Relaxed structures from a DFT study of the aqueous cleavage of the In-P bond of InCl2(H2O)-PH2 (a cluster model of InP) by OH⁻; 3 further explicit waters, hydrolysis

They can include metastable forms and fragments. Learned potentials proposed many of the starting structures.

The reactants' complex (2 Cl, 11 H, 1 In, 5 O and 1 P atoms, charge -1, singlet), relaxed in B3LYP-D4 in a continuum of water:
20
pbc="F F F"
O 0.168 2.342 1.588
In -1.561 -0.852 0.297
Cl -2.423 -1.888 -1.791
Cl -3.586 -0.704 1.689
P 0.507 -1.899 1.265
O 1.026 1.033 -1.729
O 0.811 -1.577 -2.627
O -1.285 1.146 -0.307
O 2.426 1.004 0.744
H -0.169 2.048 2.448
H -0.449 1.938 0.914
H 0.312 -3.14 0.6
H -0.13 -2.316 2.466
H 1.636 1.025 -0.958
H -0.129 -1.774 -2.47
H 0.915 -0.646 -2.309
H -2.108 1.552 -0.62
H 0.135 1.136 -1.304
H 1.661 1.497 1.134
H 2.242 0.076 0.971

The products' complex (2 Cl, 11 H, 1 In, 5 O and 1 P atoms, charge -1, singlet), relaxed in B3LYP-D4 in a continuum of water:
20
pbc="F F F"
O -0.428 0.644 -0.028
In 1.495 -0.062 -0.332
Cl 2.372 -1.008 1.717
Cl 2.934 1.77 -1.001
P 0.5 2.426 2.789
O -1.634 0.656 -2.502
O -2.025 -1.476 0.416
O -1.216 -2.175 -2.2
O 1.376 -1.454 -1.851
H 2.016 -2.168 -1.707
H -0.415 1.308 0.687
H 0.238 3.602 3.54
H 0.565 1.563 3.913
H -1.438 -0.674 0.338
H -1.612 -2.021 1.104
H 1.9 2.633 2.702
H -0.247 -1.984 -2.096
H -1.233 0.81 -1.615
H -1.581 -0.32 -2.584
H -1.566 -2.07 -1.288

An intermediate (2 Cl, 11 H, 1 In, 5 O and 1 P atoms, charge -1, singlet), relaxed in B3LYP-D4 in a continuum of water:
20
pbc="F F F"
O -1.598 -0.184 -0.812
In 0.26 0.356 -1.624
Cl -0.739 1.972 -3.27
Cl 1.262 -1.213 -3.223
P 1.256 -1.281 0.438
O -1.849 -2.801 -0.26
O 0.962 2.044 1.793
O 1.566 1.759 -0.786
O -1.624 0.946 1.7
H -2.315 0.171 -1.36
H -1.774 -1.83 -0.466
H 2.564 -1.002 0.887
H 1.39 -2.658 0.173
H -1.878 -2.845 0.706
H 0.589 -1.339 1.678
H 1.225 1.956 0.83
H 1.474 2.603 -1.255
H 1.592 1.489 2.276
H -0.718 1.321 1.773
H -1.644 0.538 0.8
